Relaxed structures from a DFT study of self-trapped holes (a peroxide at charge +2) in amorphous In-Zn oxide (In:Zn = 2:1)

They can include metastable forms and reference structures, such as a clean host or a free molecule. Learned potentials proposed many of the starting structures, and made any amorphous part.

A periodic cell (In48O96Zn24, charge +2), relaxed in r2SCAN:
168
Lattice="13.0295 0 0 0 13.0295 0 0 0 13.0295" pbc="T T T"
In 8.989 6.255 0.122
O 0.446 11.808 0.098
O 0.207 2.163 0.153
O 9.451 2.669 0.415
O 10.946 5.269 0.381
O 6.853 6.242 0.512
O 0.37 6.679 0.632
Zn 1.694 5.222 0.794
O 10.122 7.943 0.784
In 2.125 2.19 0.863
O 8.091 9.755 0.907
In 7.879 1.395 1.014
O 3.159 6.578 1.017
In 12.322 10.345 0.997
O 4.212 1.943 1.104
In 12.375 0.569 1.224
In 6.465 8.32 1.228
O 5.322 10.221 1.157
Zn 2.059 11.877 1.211
In 1.731 8.231 1.319
Zn 4.714 0.029 1.376
In 6.961 4.439 1.577
O 6.638 12.634 1.558
In 10.645 3.709 1.837
In 11.67 6.821 1.816
O 11.328 11.897 1.857
O 1.438 0.536 2.098
O 2.148 3.92 2.075
O 8.89 5.055 2.227
O 2.329 10.151 2.189
O 12.775 8.805 2.281
Zn 9.241 9.067 2.438
O 6.791 2.489 2.492
O 11.548 1.992 2.631
Zn 4.791 2.809 2.735
O 8.756 0.482 2.936
O 5.324 4.785 2.86
In 3.931 6.469 2.904
O 7.793 7.836 2.946
O 5.103 8.164 3.036
In 4.364 10.343 3.028
O 11.789 5.069 3.064
O 4.022 12.435 3.082
O 10.495 7.755 3.425
In 7.483 11.814 3.361
Zn 10.266 12.227 3.359
O 2.152 7.676 3.529
Zn 2.58 0.532 3.7
O 9.207 10.592 3.8
In 9.011 6.306 3.942
O 3.434 2.289 4.044
Zn 2.319 3.871 3.969
Zn 1.857 9.65 4.079
In 7.628 1.81 4.329
O 6.145 10.483 4.266
In 12.04 8.746 4.376
In 6.552 8.324 4.606
In 11.097 1.841 4.662
O 9.289 2.946 4.67
O 3.587 5.487 4.702
O 11.197 12.866 4.894
In 5.598 4.857 5.046
O 3.483 10.136 5.031
O 0.305 10.275 5.047
In 12.254 5.004 5.098
O 7.174 6.236 5.104
O 7.125 12.937 5.226
O 6.042 2.841 5.324
O 12.875 7.042 5.319
Zn 12.866 12.177 5.339
O 1.505 0.22 5.443
In 1.915 6.654 5.382
O 1.335 4.509 5.532
Zn 4.43 1.76 5.602
O 10.24 5.776 5.628
Zn 5.424 11.68 5.648
Zn 9.357 10.053 5.77
O 11.691 3.246 6.049
O 7.938 8.768 6.077
O 11.063 9.165 6.204
O 1.087 1.42 6.261
O 4.254 13.021 6.259
In 9.627 3.889 6.545
Zn 2.634 12.065 6.649
O 5.412 7.929 6.812
In 3.718 9.231 6.912
O 5.309 5.211 7.132
In 11.112 7.148 7.107
O 9.616 1.093 7.207
O 7.744 4.312 7.174
O 2.551 7.41 7.208
In 7.867 12.977 7.246
In 2.21 3.688 7.281
In 7.334 6.354 7.321
O 9.182 11.275 7.306
O 3.957 2.605 7.382
Zn 6.732 9.354 7.414
In 12.897 10.033 7.371
O 2.025 10.367 7.44
O 12.6 12.122 7.356
O 5.25 10.725 7.501
O 12.664 5.55 7.7
In 6.04 3.3 7.753
Zn 10.757 12.584 7.76
O 6.409 1.262 7.942
O 9.227 6.901 8.049
Zn 4.351 0.765 8.171
O 12.575 8.189 8.218
In 0.661 0.793 8.379
In 4.332 6.551 8.38
O 10.165 3.948 8.532
Zn 1.016 6.738 8.501
O 2.536 12.901 8.534
Zn 9.933 2.045 8.833
In 12.186 3.845 8.779
O 2.753 5.168 8.795
O 1.191 2.968 8.965
O 11.912 1.654 9.132
O 7.122 9.548 9.25
Zn 2.049 10.941 9.31
O 7.55 12.339 9.345
In 8.992 10.64 9.398
O 6.471 6.397 9.51
In 5.591 11.295 9.577
O 0.231 10.405 9.719
O 10.637 12.081 9.742
O 4.143 8.106 9.759
O 6.107 3.171 9.87
O 10.119 8.993 10.016
O 4.934 0.301 10.056
In 9.348 6.849 10.069
In 6.866 1.243 10.194
In 12.263 8.572 10.334
O 0.942 7.219 10.408
O 8.968 1.902 10.47
In 2.639 4.006 10.544
O 3.506 11.025 10.473
O 0.88 0.278 10.612
In 6.252 8.267 10.67
Zn 2.55 8.101 10.838
O 11.251 6.796 10.907
In 3.034 0.112 11.026
O 11.686 3.752 10.961
In 6.625 4.77 11.041
In 12.435 11.746 11.132
In 12.606 1.879 11.24
In 9.51 0.037 11.303
O 8.712 5.1 11.323
O 5.936 10.466 11.47
O 3.089 2.214 11.649
Zn 9.721 3.417 11.597
O 4.448 4.816 11.579
O 8.197 7.776 11.615
O 8.837 11.1 11.643
In 12.517 5.543 11.893
O 1.34 4.598 12.012
O 11.696 9.868 12.108
O 7.526 0.395 12.188
O 11.372 0.363 12.168
In 9.608 9.27 12.225
Zn 4.774 2.888 12.465
O 5.191 8.094 12.477
O 2.324 9.041 12.497
In 4.06 10.189 12.455
Zn 4.451 6.376 12.626
O 6.598 3.377 12.789
In 7.104 11.353 12.937
O 3.533 12.295 12.973

A periodic cell (In48O96Zn24, charge +2), relaxed in HSE06:
168
Lattice="13.0295 0 0 0 13.0295 0 0 0 13.0295" pbc="T T T"
O 0.246 2.129 0.124
In 8.98 6.277 0.106
O 0.445 11.796 0.104
O 9.413 2.687 0.435
O 10.918 5.285 0.375
O 6.911 6.279 0.586
O 0.357 6.684 0.637
Zn 1.679 5.221 0.792
O 10.116 7.948 0.776
In 2.126 2.18 0.893
O 8.08 9.746 0.905
O 3.155 6.567 1.037
In 12.319 10.35 0.998
In 7.906 1.36 1.05
O 4.206 1.952 1.097
In 12.382 0.568 1.207
O 5.303 10.196 1.174
Zn 2.064 11.875 1.222
In 1.731 8.222 1.319
In 6.465 8.325 1.251
Zn 4.717 0.03 1.371
In 6.981 4.443 1.581
O 6.639 12.606 1.566
In 10.621 3.733 1.83
In 11.659 6.833 1.804
O 11.325 11.906 1.83
O 1.421 0.537 2.101
O 2.122 3.912 2.074
O 2.323 10.13 2.185
O 8.89 5.037 2.28
O 12.771 8.815 2.276
Zn 9.226 9.069 2.447
O 6.801 2.48 2.478
O 11.536 2.011 2.572
Zn 4.8 2.819 2.726
O 8.736 0.467 2.935
O 5.343 4.79 2.864
In 3.944 6.473 2.91
O 11.802 5.077 3.03
O 7.788 7.855 2.992
In 4.353 10.341 3.036
O 3.977 12.415 3.042
O 5.109 8.156 3.063
Zn 10.259 12.21 3.34
O 10.498 7.745 3.412
In 7.471 11.808 3.381
O 2.157 7.659 3.533
Zn 2.569 0.528 3.705
O 9.188 10.599 3.806
O 3.438 2.28 4.029
Zn 2.331 3.864 3.972
In 9.002 6.323 3.951
Zn 1.838 9.642 4.064
In 7.614 1.804 4.327
O 6.124 10.492 4.274
In 12.036 8.715 4.378
In 11.11 1.844 4.593
In 6.541 8.329 4.635
O 9.285 2.888 4.684
O 3.606 5.485 4.699
O 11.219 12.889 4.835
In 5.612 4.869 5.049
O 3.454 10.147 5.02
In 12.257 5.011 5.052
O 7.184 6.239 5.137
O 0.283 10.247 5.051
O 7.135 12.94 5.238
O 6.04 2.855 5.302
O 12.886 7.021 5.306
Zn 12.847 12.16 5.344
O 1.487 0.206 5.447
In 1.923 6.641 5.373
O 1.351 4.515 5.543
Zn 4.424 1.778 5.602
O 10.245 5.768 5.616
Zn 5.433 11.684 5.678
Zn 9.341 10.029 5.796
O 11.704 3.251 5.954
O 7.897 8.782 6.107
O 4.25 0.002 6.248
O 11.046 9.125 6.182
O 1.097 1.377 6.25
In 9.662 3.863 6.515
Zn 2.635 12.069 6.644
O 5.349 7.951 6.792
In 3.688 9.244 6.886
O 5.363 5.22 7.143
In 11.116 7.127 7.106
O 9.621 1.058 7.245
O 7.779 4.258 7.163
O 2.538 7.407 7.191
In 2.232 3.727 7.298
In 7.381 6.282 7.345
O 9.168 11.261 7.333
In 7.877 12.975 7.259
O 3.966 2.63 7.371
Zn 6.68 9.329 7.449
In 12.901 10.028 7.356
O 2.016 10.367 7.444
O 12.588 12.102 7.356
O 5.222 10.73 7.522
In 6.058 3.286 7.746
O 12.654 5.564 7.731
Zn 10.752 12.556 7.795
O 6.412 1.253 7.934
O 9.248 6.876 8.063
Zn 4.348 0.774 8.162
O 12.541 8.216 8.207
In 0.666 0.804 8.364
In 4.342 6.567 8.35
O 10.209 3.917 8.485
Zn 1 6.782 8.485
O 2.525 12.914 8.517
Zn 9.96 2.038 8.847
In 12.204 3.863 8.811
O 2.801 5.163 8.796
O 1.193 2.992 8.943
O 11.947 1.657 9.142
O 7.104 9.553 9.276
Zn 2.032 10.983 9.306
In 8.973 10.64 9.417
O 7.531 12.334 9.353
O 6.511 6.395 9.502
In 5.574 11.295 9.592
O 0.223 10.417 9.734
O 4.177 8.072 9.769
O 10.624 12.069 9.77
O 6.152 3.16 9.855
O 10.113 9.003 10.03
O 4.932 0.304 10.053
In 9.363 6.868 10.078
In 6.873 1.228 10.186
In 12.261 8.589 10.326
O 0.953 7.287 10.37
O 8.971 1.881 10.473
O 3.497 11.035 10.477
O 0.896 0.268 10.609
In 2.64 4.03 10.55
In 6.258 8.252 10.674
Zn 2.565 8.129 10.824
O 11.273 6.798 10.885
In 3.043 0.125 11.037
O 11.69 3.738 10.971
In 6.625 4.768 11.014
In 12.442 11.746 11.142
In 12.617 1.863 11.231
In 9.513 0.031 11.317
O 8.707 5.112 11.318
O 5.924 10.49 11.488
O 3.093 2.235 11.627
Zn 9.69 3.41 11.608
O 4.445 4.846 11.552
O 8.211 7.781 11.605
O 8.834 11.101 11.658
In 12.487 5.535 11.905
O 1.327 4.648 11.986
O 11.69 9.874 12.118
O 7.547 0.399 12.215
O 11.377 0.365 12.16
In 9.609 9.277 12.226
Zn 4.761 2.922 12.467
O 5.231 8.08 12.48
O 2.373 9.017 12.516
In 4.068 10.2 12.465
Zn 4.422 6.394 12.622
O 6.569 3.459 12.782
In 7.11 11.347 12.943
O 3.529 12.298 12.968

A periodic cell (In48O96Zn24), relaxed in r2SCAN:
168
Lattice="13.0295 0 0 0 13.0295 0 0 0 13.0295" pbc="T T T"
In 8.99 6.281 0.125
O 0.412 11.787 0.111
O 0.204 2.255 0.248
O 9.434 2.65 0.304
O 10.97 5.344 0.308
O 6.793 6.228 0.495
O 0.406 6.713 0.609
In 7.67 1.608 0.757
In 2.189 2.225 0.802
Zn 1.744 5.27 0.783
O 10.131 7.972 0.796
O 3.237 6.585 0.942
O 8.098 9.761 0.973
In 12.296 10.327 1.013
O 4.295 1.924 1.061
O 5.366 10.274 1.131
Zn 2.084 11.863 1.091
In 12.429 0.542 1.248
In 6.481 8.322 1.237
Zn 4.821 0.012 1.367
In 1.759 8.254 1.434
In 10.71 3.709 1.635
In 6.946 4.482 1.632
O 6.861 12.72 1.592
In 11.693 6.822 1.78
O 1.553 0.547 1.967
O 2.291 3.953 2.041
O 11.442 11.869 2.044
O 8.91 5.066 2.122
O 12.763 8.781 2.262
O 2.305 10.26 2.268
O 11.479 1.98 2.505
O 6.774 2.478 2.479
Zn 9.251 8.998 2.468
Zn 4.736 2.816 2.718
O 5.319 4.758 2.905
O 11.802 5.014 2.932
In 3.896 6.376 2.879
O 7.786 7.773 2.961
O 5.073 8.117 2.99
In 4.396 10.288 2.988
O 4.282 12.436 3.105
O 2.073 7.341 3.361
O 10.502 7.666 3.42
In 7.573 11.812 3.446
O 8.956 0.43 3.461
Zn 2.686 0.425 3.596
Zn 10.484 11.966 3.652
In 9.027 6.199 3.934
O 9.241 10.486 3.886
O 3.383 2.246 4.006
Zn 2.302 3.858 3.961
O 6.218 10.414 4.227
Zn 1.749 10.675 4.168
In 10.556 1.738 4.334
In 7.421 1.793 4.371
In 12.095 8.611 4.362
O 8.969 3.117 4.584
In 6.512 8.275 4.612
O 3.584 5.473 4.774
O 3.574 10.321 4.947
O 1.584 12.509 4.865
In 12.196 4.799 4.956
In 5.567 4.894 5.116
O 7.185 6.191 5.094
O 11.337 12.968 5.068
O 0.496 9.752 5.208
O 6.901 12.92 5.237
In 1.819 6.64 5.314
O 12.762 6.835 5.314
O 5.901 2.871 5.386
O 1.267 4.462 5.472
Zn 5.179 11.71 5.494
O 10.231 5.65 5.603
Zn 0.082 0.39 5.656
Zn 4.242 1.853 5.675
O 11.517 3.012 5.715
Zn 9.296 9.829 5.844
O 7.854 8.581 6.207
O 11.036 9.077 6.16
O 4.149 0.076 6.325
In 9.612 3.749 6.517
O 5.2 8.027 6.641
Zn 2.43 12.316 6.653
O 1.086 1.646 6.755
In 3.576 9.36 6.765
Zn 10.729 12.578 7.032
O 9.479 1.105 7.077
In 11.239 7.048 7.051
O 2.433 7.498 7.119
O 7.759 4.266 7.214
O 5.433 5.348 7.228
In 12.91 10.094 7.21
O 9.178 11.285 7.191
In 7.747 12.937 7.193
In 1.944 3.521 7.324
In 7.507 6.335 7.31
Zn 6.561 9.331 7.404
O 2.013 10.519 7.449
O 12.61 12.213 7.383
O 3.895 2.703 7.477
O 5.204 10.769 7.478
In 5.996 3.343 7.778
O 12.685 5.476 7.778
O 6.385 1.302 7.944
O 9.405 6.818 8.031
Zn 4.316 0.809 8.196
In 4.144 6.633 8.164
O 12.63 8.236 8.163
O 10.182 3.762 8.484
Zn 1.012 6.725 8.519
In 0.607 0.779 8.615
O 2.643 5.205 8.694
O 2.53 12.937 8.702
Zn 10.003 1.825 8.785
In 12.144 3.877 8.96
O 7.128 9.564 9.207
O 11.891 1.68 9.32
O 1.144 3.045 9.289
Zn 2.034 10.928 9.334
O 7.532 12.32 9.263
In 9.033 10.738 9.354
In 5.577 11.29 9.547
O 6.906 6.48 9.561
O 4.179 7.892 9.832
O 0.222 10.442 9.762
O 10.613 12.124 9.848
O 6.111 3.183 9.9
O 10.059 9.05 10.008
O 4.95 0.295 10.053
In 6.881 1.236 10.12
In 9.26 6.914 10.053
In 12.22 8.622 10.244
O 8.968 1.881 10.422
O 0.915 7.239 10.439
In 2.638 4.07 10.511
O 3.527 10.961 10.465
In 6.297 8.284 10.651
O 0.871 0.293 10.771
O 11.225 6.838 10.826
Zn 2.563 8.034 10.933
In 3.052 0.116 11.001
In 6.679 4.808 10.996
O 11.671 3.828 11.062
In 12.376 11.769 11.147
In 12.632 1.954 11.35
In 9.526 0.085 11.381
O 8.729 5.112 11.355
Zn 9.723 3.432 11.485
O 4.518 4.83 11.534
O 5.983 10.495 11.451
O 3.098 2.242 11.653
O 8.212 7.818 11.701
O 8.831 11.159 11.722
In 12.58 5.687 11.847
O 1.368 4.653 12.01
O 7.42 0.408 12.091
O 11.671 9.876 12.12
In 9.606 9.314 12.239
O 11.379 0.404 12.274
Zn 4.79 2.915 12.4
In 4.109 10.174 12.421
O 5.246 8.139 12.463
Zn 4.57 6.38 12.623
O 2.366 9.038 12.576
O 6.619 3.364 12.83
O 3.61 12.294 12.945
In 7.116 11.361 12.978

A periodic cell (In48O96Zn24, charge +1, net moment 1 μB), relaxed in r2SCAN:
168
Lattice="13.0295 0 0 0 13.0295 0 0 0 13.0295" pbc="T T T"
O 0.442 11.785 0.076
O 0.212 2.202 0.161
In 8.995 6.265 0.152
O 9.455 2.658 0.436
O 10.957 5.293 0.399
O 6.851 6.24 0.534
O 0.377 6.702 0.644
In 2.151 2.214 0.838
Zn 1.693 5.238 0.824
O 10.14 7.96 0.803
O 8.096 9.758 0.923
In 7.904 1.371 1.042
O 3.178 6.582 1.018
In 12.318 10.337 0.992
O 4.241 1.954 1.087
O 5.333 10.214 1.137
Zn 2.073 11.872 1.15
In 12.402 0.57 1.202
In 6.47 8.314 1.229
Zn 4.738 0.042 1.337
In 1.746 8.239 1.32
In 6.96 4.429 1.584
O 6.665 12.622 1.55
In 10.663 3.709 1.831
In 11.681 6.829 1.835
O 11.342 11.903 1.852
O 1.48 0.536 2.01
O 2.181 3.931 2.083
O 8.894 5.051 2.229
O 2.328 10.167 2.162
O 12.773 8.816 2.292
Zn 9.236 9.052 2.446
O 6.787 2.475 2.492
O 11.551 1.975 2.615
Zn 4.777 2.808 2.739
O 5.332 4.779 2.88
In 3.931 6.458 2.914
O 8.764 0.467 2.96
O 11.814 5.057 3.046
O 7.785 7.826 2.964
O 5.102 8.159 3.022
In 4.374 10.345 3.002
O 4.115 12.442 3.048
O 10.485 7.735 3.434
In 7.482 11.801 3.365
Zn 10.275 12.185 3.361
O 2.144 7.679 3.51
Zn 2.593 0.445 3.655
O 9.202 10.57 3.809
O 3.412 2.264 4.017
Zn 2.304 3.844 3.989
In 8.999 6.292 3.954
Zn 1.814 9.707 4.05
In 7.58 1.804 4.345
O 6.144 10.477 4.276
In 12.01 8.745 4.385
In 11.034 1.794 4.624
O 9.249 2.931 4.649
In 6.523 8.31 4.623
O 3.611 5.518 4.74
O 11.16 12.824 4.926
O 3.47 10.146 4.951
In 5.599 4.861 5.074
In 12.252 4.973 5.08
O 7.178 6.227 5.132
O 0.264 10.247 5.055
O 7.119 12.931 5.231
O 1.588 12.981 5.19
O 5.991 2.838 5.339
O 12.834 7.032 5.321
Zn 12.903 12.255 5.298
In 1.883 6.656 5.355
O 1.32 4.548 5.5
Zn 4.338 1.789 5.622
O 10.234 5.742 5.618
Zn 5.405 11.709 5.63
Zn 9.332 10.026 5.785
O 11.651 3.21 5.984
O 7.916 8.739 6.099
O 11.035 9.152 6.218
O 4.271 0.018 6.303
In 9.64 3.846 6.536
O 0.975 1.856 6.644
Zn 2.565 12.167 6.607
O 5.319 7.974 6.726
In 3.68 9.309 6.831
O 7.748 4.248 7.148
In 11.144 7.125 7.09
O 9.605 1.091 7.204
O 5.389 5.265 7.191
O 2.492 7.481 7.164
In 2.057 3.582 7.339
In 12.902 10.044 7.328
O 9.17 11.273 7.302
O 12.601 12.143 7.347
In 7.855 12.973 7.251
O 3.937 2.643 7.422
In 7.411 6.297 7.354
Zn 6.683 9.319 7.413
O 2.019 10.422 7.418
O 5.256 10.734 7.486
O 12.657 5.516 7.699
Zn 10.749 12.568 7.713
In 6.018 3.294 7.769
O 6.422 1.266 7.965
O 9.292 6.877 8.043
Zn 4.351 0.78 8.182
In 4.205 6.587 8.22
O 12.599 8.193 8.193
In 0.624 0.773 8.436
O 10.154 3.936 8.533
Zn 1.005 6.71 8.497
O 2.533 12.921 8.564
O 2.675 5.187 8.719
Zn 9.939 2.029 8.838
In 12.16 3.884 8.881
O 11.896 1.675 9.181
O 7.114 9.536 9.239
O 1.144 3.053 9.26
Zn 2.046 10.949 9.293
O 7.55 12.329 9.349
In 8.987 10.641 9.396
O 6.794 6.412 9.567
In 5.592 11.289 9.563
O 0.225 10.41 9.705
O 10.633 12.085 9.729
O 4.196 7.949 9.788
O 6.117 3.171 9.885
O 10.095 8.989 10.015
O 4.945 0.296 10.063
In 9.282 6.835 10.075
In 6.877 1.239 10.202
In 12.246 8.569 10.296
O 0.935 7.218 10.403
O 3.522 10.989 10.442
O 8.968 1.904 10.476
In 2.619 4.056 10.548
O 0.883 0.261 10.635
In 6.284 8.239 10.669
Zn 2.572 8.045 10.838
O 11.237 6.785 10.865
In 3.04 0.118 11.002
O 11.663 3.77 11.024
In 6.663 4.768 11.046
In 12.428 11.744 11.123
In 12.662 1.918 11.238
In 9.53 0.046 11.306
O 8.74 5.089 11.381
O 4.457 4.831 11.543
O 5.957 10.461 11.456
Zn 9.73 3.404 11.623
O 3.088 2.224 11.657
O 8.214 7.789 11.676
O 8.856 11.108 11.652
In 12.516 5.579 11.905
O 1.347 4.648 12.043
O 11.701 9.858 12.098
O 7.541 0.398 12.194
O 11.395 0.379 12.161
In 9.622 9.274 12.23
Zn 4.783 2.895 12.435
In 4.08 10.174 12.428
O 5.21 8.089 12.468
O 2.352 9.015 12.481
Zn 4.456 6.375 12.617
O 6.598 3.393 12.786
In 7.117 11.347 12.93
O 3.562 12.284 12.933

A periodic cell (In48O96Zn24, charge +1, net moment 1 μB), relaxed in HSE06:
168
Lattice="13.0295 0 0 0 13.0295 0 0 0 13.0295" pbc="T T T"
O 0.238 2.181 0.143
In 8.991 6.282 0.122
O 0.441 11.77 0.076
O 10.923 5.302 0.398
O 9.419 2.677 0.451
O 6.927 6.277 0.601
O 0.359 6.709 0.659
Zn 1.672 5.24 0.838
O 10.132 7.958 0.786
In 2.159 2.207 0.854
O 8.089 9.735 0.899
O 3.166 6.577 1.037
In 12.309 10.344 0.992
In 7.93 1.339 1.07
O 4.247 1.958 1.081
O 5.325 10.18 1.148
In 12.418 0.575 1.197
In 6.475 8.31 1.245
Zn 2.074 11.859 1.151
Zn 4.753 0.042 1.339
In 1.741 8.236 1.341
O 6.684 12.59 1.549
In 6.983 4.435 1.588
In 10.637 3.726 1.832
In 11.664 6.836 1.824
O 11.359 11.919 1.845
O 1.482 0.535 1.986
O 2.159 3.917 2.082
O 2.329 10.158 2.176
O 8.896 5.021 2.291
O 12.763 8.827 2.282
Zn 9.223 9.052 2.446
O 6.801 2.469 2.477
O 11.534 1.99 2.576
Zn 4.787 2.815 2.732
O 5.35 4.785 2.874
In 3.943 6.465 2.915
O 8.751 0.462 2.96
O 11.826 5.06 3.02
O 7.789 7.84 3.004
O 5.121 8.145 3.041
In 4.379 10.335 3.007
O 4.13 12.42 3.03
Zn 10.27 12.177 3.346
O 10.49 7.721 3.418
In 7.472 11.804 3.385
O 2.151 7.668 3.512
Zn 2.595 0.415 3.64
O 9.186 10.58 3.799
O 3.421 2.251 4.004
Zn 2.319 3.832 3.994
In 8.993 6.303 3.965
Zn 1.819 9.742 4.068
In 7.569 1.803 4.341
O 6.143 10.479 4.278
In 12.015 8.698 4.385
In 11.035 1.794 4.576
In 6.526 8.314 4.641
O 9.245 2.88 4.684
O 3.621 5.508 4.719
O 11.166 12.842 4.893
In 12.262 4.971 5.043
O 3.494 10.106 4.958
In 5.604 4.869 5.067
O 0.243 10.191 5.071
O 1.592 12.852 5.11
O 7.185 6.223 5.157
O 7.126 12.939 5.237
O 5.994 2.852 5.322
In 1.899 6.648 5.345
O 12.85 7.001 5.313
Zn 12.894 12.242 5.272
O 1.337 4.552 5.517
Zn 4.348 1.785 5.61
O 10.245 5.731 5.612
Zn 5.398 11.694 5.645
Zn 9.322 10.008 5.794
O 11.675 3.205 5.916
O 7.887 8.755 6.115
O 11.012 9.105 6.187
O 4.273 0.017 6.298
In 9.665 3.834 6.523
Zn 2.557 12.149 6.56
O 0.932 1.929 6.672
O 5.304 7.968 6.751
In 3.675 9.293 6.844
In 11.142 7.112 7.09
O 9.605 1.061 7.242
O 7.773 4.212 7.166
O 5.399 5.248 7.183
O 2.506 7.453 7.152
In 12.915 10.042 7.297
O 9.149 11.261 7.319
O 12.59 12.132 7.344
In 7.857 12.975 7.257
O 3.92 2.649 7.398
In 2.082 3.648 7.379
In 7.422 6.243 7.371
Zn 6.662 9.309 7.443
O 2.021 10.397 7.422
O 5.235 10.728 7.511
O 12.655 5.541 7.744
Zn 10.735 12.534 7.726
In 6.021 3.281 7.757
O 6.418 1.262 7.957
O 9.291 6.85 8.054
Zn 4.328 0.781 8.168
In 4.243 6.587 8.238
O 12.566 8.228 8.178
In 0.598 0.753 8.449
O 10.202 3.911 8.496
Zn 1.006 6.765 8.481
O 2.49 12.938 8.502
O 2.73 5.194 8.748
Zn 9.965 2.024 8.85
In 12.176 3.915 8.925
O 11.927 1.687 9.201
O 1.149 3.104 9.264
O 7.109 9.542 9.265
Zn 2.034 10.996 9.275
O 7.524 12.326 9.35
In 8.974 10.645 9.409
O 6.716 6.399 9.543
In 5.572 11.292 9.574
O 0.222 10.434 9.725
O 10.619 12.082 9.746
O 4.206 7.978 9.774
O 6.14 3.161 9.87
O 4.925 0.305 10.05
O 10.103 9.002 10.018
In 9.329 6.854 10.075
In 6.874 1.228 10.188
In 12.253 8.596 10.286
O 0.953 7.303 10.362
O 3.502 11.019 10.45
O 8.966 1.887 10.474
O 0.901 0.263 10.638
In 2.604 4.075 10.57
In 6.282 8.228 10.66
Zn 2.579 8.111 10.82
O 11.272 6.796 10.856
In 3.049 0.13 11.035
O 11.656 3.763 11.041
In 6.652 4.771 11.013
In 12.432 11.746 11.138
In 12.661 1.909 11.244
In 9.53 0.042 11.312
O 8.73 5.106 11.351
O 4.438 4.854 11.527
O 5.94 10.488 11.468
Zn 9.693 3.401 11.628
O 8.23 7.786 11.633
O 3.08 2.24 11.665
O 8.854 11.109 11.657
In 12.485 5.572 11.932
O 1.326 4.699 12.036
O 11.686 9.87 12.107
O 7.557 0.404 12.21
O 11.396 0.378 12.155
In 9.619 9.275 12.222
Zn 4.771 2.935 12.447
In 4.091 10.184 12.441
O 5.248 8.067 12.461
O 2.399 9.001 12.516
Zn 4.401 6.398 12.602
O 6.572 3.485 12.775
In 7.127 11.337 12.928
O 3.567 12.281 12.94
